Relaxed structures: Ta2SnSe4

Films of Ta2SnSe4 with (100) faces were cut to different thicknesses. Each has the bulk's composition, and bare surfaces. Indices refer to the conventional cell of the ordered crystal (Imm2). The in-plane lattice was held at the bulk's, and all atoms relaxed.

The (100) surface of Ta2SnSe4 (Imm2), 3.4 Å film, relaxed in r2SCAN:
14
Lattice="6.0635 0 0 0 16.0037 0 0 0 14.7069" pbc="T T F"
Se 4.683 2.189 6.309
Se 4.683 13.814 6.309
Se 4.528 5.8 6.366
Se 4.528 10.203 6.366
Sn 2.411 8.002 6.715
Ta 0.05 4.024 7.345
Ta 0.05 11.98 7.345
Ta 3.082 3.978 7.362
Ta 3.082 12.026 7.362
Sn 5.443 0 7.991
Se 1.496 2.201 8.341
Se 1.496 13.802 8.341
Se 1.651 5.813 8.398
Se 1.651 10.191 8.398

The (100) surface of Ta2SnSe4 (Imm2), 3.4 Å film, relaxed in PBEsol:
14
Lattice="5.9649 0 0 0 15.7065 0 0 0 14.7069" pbc="T T F"
Se 4.606 2.16 6.248
Se 4.606 13.546 6.248
Se 4.457 5.761 6.425
Se 4.457 9.945 6.425
Sn 2.366 7.853 6.754
Ta 0.05 3.951 7.349
Ta 0.05 11.756 7.349
Ta 3.033 3.902 7.357
Ta 3.033 11.804 7.357
Sn 5.349 0 7.953
Se 1.475 2.092 8.281
Se 1.475 13.615 8.281
Se 1.623 5.693 8.459
Se 1.623 10.013 8.459

The (100) surface of Ta2SnSe4 (Imm2), 5.1 Å film, relaxed in r2SCAN:
21
Lattice="6.0635 0 0 0 16.0037 0 0 0 16.4137" pbc="T T F"
Se 4.829 2.222 6.267
Se 4.548 5.677 6.274
Se 4.548 10.326 6.274
Se 4.829 13.782 6.267
Sn 3.136 8.002 6.719
Ta 2.983 3.829 6.927
Ta 2.983 12.175 6.927
Sn 5.268 0 8.207
Se 1.579 2.037 8.207
Ta 5.511 3.794 8.207
Se 1.401 5.536 8.207
Se 1.401 10.467 8.207
Ta 5.511 12.209 8.207
Se 1.579 13.966 8.207
Ta 2.983 3.829 9.487
Ta 2.983 12.175 9.487
Sn 3.136 8.002 9.695
Se 4.829 2.222 10.147
Se 4.548 5.677 10.14
Se 4.548 10.326 10.14
Se 4.829 13.782 10.147

The (100) surface of Ta2SnSe4 (Imm2), 5.1 Å film, relaxed in PBEsol:
21
Lattice="5.9649 0 0 0 15.7065 0 0 0 16.4137" pbc="T T F"
Se 4.749 2.175 6.275
Se 4.521 5.543 6.296
Se 4.521 10.163 6.296
Se 4.749 13.531 6.275
Sn 3.121 7.853 6.722
Ta 2.88 3.739 6.938
Ta 2.88 11.967 6.938
Sn 5.106 0 8.207
Se 1.522 1.94 8.207
Ta 5.439 3.749 8.207
Se 1.41 5.51 8.207
Se 1.41 10.196 8.207
Ta 5.439 11.957 8.207
Se 1.522 13.766 8.207
Ta 2.88 3.739 9.476
Ta 2.88 11.967 9.476
Sn 3.121 7.853 9.692
Se 4.749 2.175 10.139
Se 4.521 5.543 10.118
Se 4.521 10.163 10.118
Se 4.749 13.531 10.139

The (100) surface of Ta2SnSe4 (Imm2), 6.8 Å film, relaxed in r2SCAN:
28
Lattice="6.0635 0 0 0 16.0037 0 0 0 18.1206" pbc="T T F"
Se 4.77 2.369 6.311
Se 4.679 5.752 6.299
Sn 3.176 8.002 6.277
Se 4.679 10.252 6.299
Se 4.77 13.635 6.311
Ta 2.949 3.99 7.095
Ta 2.949 12.014 7.095
Sn 5.279 0 7.715
Se 1.585 2.187 8.142
Se 1.577 5.813 8.133
Se 1.577 10.19 8.133
Se 1.585 13.817 8.142
Ta 5.692 4.036 8.278
Ta 5.692 11.968 8.278
Ta 2.661 3.966 9.843
Ta 2.661 12.038 9.843
Se 4.609 2.189 9.987
Se 4.617 5.815 9.979
Se 4.617 10.189 9.979
Se 4.609 13.815 9.987
Sn 2.247 8.002 10.406
Ta 5.981 4.012 11.026
Ta 5.981 11.992 11.026
Sn 0.145 0 11.843
Se 1.647 2.25 11.821
Se 1.738 5.633 11.81
Se 1.738 10.37 11.81
Se 1.647 13.753 11.821

The (100) surface of Ta2SnSe4 (Imm2), 6.8 Å film, relaxed in PBEsol:
28
Lattice="5.9649 0 0 0 15.7065 0 0 0 18.1206" pbc="T T F"
Se 4.646 2.323 6.377
Se 4.633 5.613 6.362
Se 4.633 10.094 6.362
Se 4.646 13.384 6.377
Sn 3.099 7.853 6.5
Ta 2.83 3.94 7.063
Ta 2.83 11.767 7.063
Sn 5.276 0 7.803
Se 1.57 2.108 8.174
Se 1.553 5.752 8.213
Se 1.553 9.954 8.213
Se 1.57 13.599 8.174
Ta 5.648 3.946 8.263
Ta 5.648 11.76 8.263
Se 4.536 2.101 9.908
Ta 2.665 3.907 9.858
Se 4.552 5.745 9.947
Se 4.552 9.961 9.947
Ta 2.665 11.8 9.858
Se 4.536 13.606 9.908
Sn 2.294 7.853 10.318
Ta 5.812 3.913 11.057
Ta 5.812 11.793 11.057
Sn 0.116 0 11.621
Se 1.664 5.531 11.744
Se 1.664 10.176 11.744
Se 1.65 2.241 11.758
Se 1.65 13.466 11.758

The (100) surface of Ta2SnSe4 (Imm2), 8.5 Å film, relaxed in r2SCAN:
35
Lattice="6.0635 0 0 0 16.0037 0 0 0 19.8275" pbc="T T F"
Se 4.806 2.189 6.118
Se 4.806 13.815 6.118
Se 4.601 5.745 6.284
Se 4.601 10.259 6.284
Sn 3.014 8.002 6.922
Ta 3.13 3.855 6.961
Ta 3.13 12.149 6.961
Sn 5.372 0 7.769
Se 1.529 5.514 8.147
Se 1.529 10.49 8.147
Se 1.578 2.165 8.156
Ta 5.562 3.859 8.202
Ta 5.562 12.145 8.202
Se 1.578 13.839 8.156
Se 4.623 2.119 9.914
Ta 2.668 3.857 9.914
Se 4.705 5.574 9.914
Sn 3.332 8.002 9.914
Se 4.705 10.43 9.914
Ta 2.668 12.147 9.914
Se 4.623 13.885 9.914
Ta 5.562 3.859 11.625
Ta 5.562 12.145 11.625
Se 1.578 2.165 11.672
Se 1.529 5.514 11.681
Se 1.529 10.49 11.681
Se 1.578 13.839 11.672
Sn 5.372 0 12.058
Ta 3.13 3.855 12.867
Sn 3.014 8.002 12.905
Ta 3.13 12.149 12.867
Se 4.601 5.745 13.543
Se 4.601 10.259 13.543
Se 4.806 2.189 13.709
Se 4.806 13.815 13.709

The (100) surface of Ta2SnSe4 (Imm2), 8.5 Å film, relaxed in PBEsol:
35
Lattice="5.9649 0 0 0 15.7065 0 0 0 19.8275" pbc="T T F"
Se 4.719 2.213 6.194
Se 4.719 13.494 6.194
Se 4.578 5.57 6.34
Se 4.578 10.137 6.34
Sn 3.081 7.853 6.91
Ta 2.931 3.79 7.02
Ta 2.931 11.916 7.02
Sn 5.224 0 7.792
Se 1.554 2.039 8.21
Ta 5.524 3.795 8.2
Se 1.505 5.518 8.197
Se 1.505 10.189 8.197
Ta 5.524 11.911 8.2
Se 1.554 13.667 8.21
Se 4.578 2.075 9.914
Ta 2.648 3.795 9.914
Se 4.652 5.484 9.914
Sn 3.217 7.853 9.914
Se 4.652 10.223 9.914
Ta 2.648 11.912 9.914
Se 4.578 13.632 9.914
Se 1.554 2.039 11.617
Ta 5.524 3.795 11.627
Se 1.505 5.518 11.63
Se 1.505 10.189 11.63
Ta 5.524 11.911 11.627
Se 1.554 13.667 11.617
Sn 5.224 0 12.036
Ta 2.931 3.79 12.808
Ta 2.931 11.916 12.808
Sn 3.081 7.853 12.918
Se 4.578 5.57 13.487
Se 4.578 10.137 13.487
Se 4.719 2.213 13.634
Se 4.719 13.494 13.634
